Relaxed structures: I-42m Cu2CdSiTe4(001) on I-42m Cu2HgSiTe4(001)

1 cell of Cu2CdSiTe4(001) on 1 of Cu2HgSiTe4(001), with [010] along [100]; the film is strained by +0.0% and +0.0% in the plane and +0.0% along its normal. The learned potential PET-MAD placed the film on the substrate, for up to three pairs of terminations. DFT then relaxed up to 6 Å on each side of the interface, with the rest of the substrate held and the rest of the film rigid, and the same atoms of each slab alone.

The interface (4 Cd, 16 Cu, 4 Hg, 8 Si and 32 Te atoms), relaxed in r2SCAN+rVV10:
64
Lattice="6.1213 0 0 0 6.1213 0 0 0 57.6" pbc="T T F"
Cu 3.059 0.046 6.546
Te 4.968 1.529 6.574
Te 1.196 4.625 6.574
Hg 3.053 3.045 8.072
Si 6.12 6.12 8.237
Te 1.426 1.411 9.798
Te 4.687 4.707 9.79
Cu 3.061 0 11.143
Cu 0 3.061 11.143
Te 4.463 1.659 12.493
Te 1.659 4.463 12.493
Hg 0 0 14.091
Si 3.061 3.061 14.091
Te 1.659 1.659 15.689
Te 4.463 4.463 15.689
Cu 3.061 0 17.04
Cu 0 3.061 17.04
Te 4.719 1.402 18.39
Te 1.402 4.719 18.39
Si 0 0 19.988
Hg 3.061 3.061 19.988
Te 1.402 1.402 21.586
Te 4.719 4.719 21.586
Cu 3.061 0 22.936
Cu 0 3.061 22.936
Te 4.466 1.654 24.285
Te 1.657 4.463 24.285
Si 3.058 3.054 25.879
Hg 6.116 6.113 25.88
Te 1.654 1.648 27.472
Te 4.464 4.456 27.474
Cu 6.12 3.051 28.821
Cu 3.059 6.113 28.82
Te 4.712 1.398 30.178
Te 1.406 4.705 30.176
Cd 3.055 3.048 31.766
Si 6.118 6.109 31.766
Te 1.405 1.394 33.355
Te 4.713 4.698 33.353
Cu 6.12 3.046 34.711
Cu 3.061 6.106 34.705
Te 4.457 1.645 36.062
Te 1.653 4.458 36.064
Si 3.053 3.048 37.653
Cd 6.111 6.108 37.658
Te 1.652 1.639 39.242
Te 4.46 4.445 39.248
Cu 0 3.045 40.599
Cu 3.059 6.107 40.606
Te 4.714 1.398 41.958
Te 1.396 4.706 41.957
Si 6.114 6.109 43.548
Cd 3.05 3.047 43.552
Te 1.4 1.384 45.142
Te 4.713 4.7 45.137
Cu 6.12 3.046 46.5
Cu 3.061 6.106 46.494
Te 4.483 1.64 47.845
Te 1.633 4.455 47.846
Si 3.055 3.047 49.42
Cd 6.116 6.106 49.517
Te 1.869 1.509 51.053
Cu 6.114 3.031 51.058
Te 4.25 4.571 51.055

The strained slab of I-42m Cu2CdSiTe4(001) alone (4 Cd, 8 Cu, 4 Si and 16 Te atoms), relaxed in r2SCAN+rVV10:
32
Lattice="6.1213 0 0 0 6.1213 0 0 0 34.56" pbc="T T F"
Cu 3.053 0.004 6.785
Te 4.923 1.523 6.813
Te 1.205 4.579 6.812
Cd 3.055 3.041 8.374
Si 6.117 6.105 8.459
Te 1.422 1.39 10.036
Te 4.692 4.694 10.032
Cu 6.119 3.042 11.388
Cu 3.06 6.101 11.382
Te 4.456 1.641 12.739
Te 1.653 4.454 12.741
Si 3.052 3.044 14.33
Cd 6.11 6.104 14.335
Te 1.651 1.635 15.919
Te 4.46 4.441 15.925
Cu 0 3.041 17.276
Cu 3.058 6.103 17.283
Te 4.713 1.394 18.635
Te 1.395 4.702 18.634
Cd 3.05 3.043 20.229
Si 6.113 6.105 20.225
Te 1.399 1.38 21.819
Te 4.712 4.695 21.814
Cu 6.119 3.042 23.177
Cu 3.06 6.101 23.171
Te 4.482 1.636 24.522
Te 1.632 4.451 24.523
Si 3.054 3.043 26.097
Cd 6.115 6.101 26.194
Te 1.868 1.505 27.73
Cu 6.113 3.026 27.735
Te 4.249 4.567 27.732
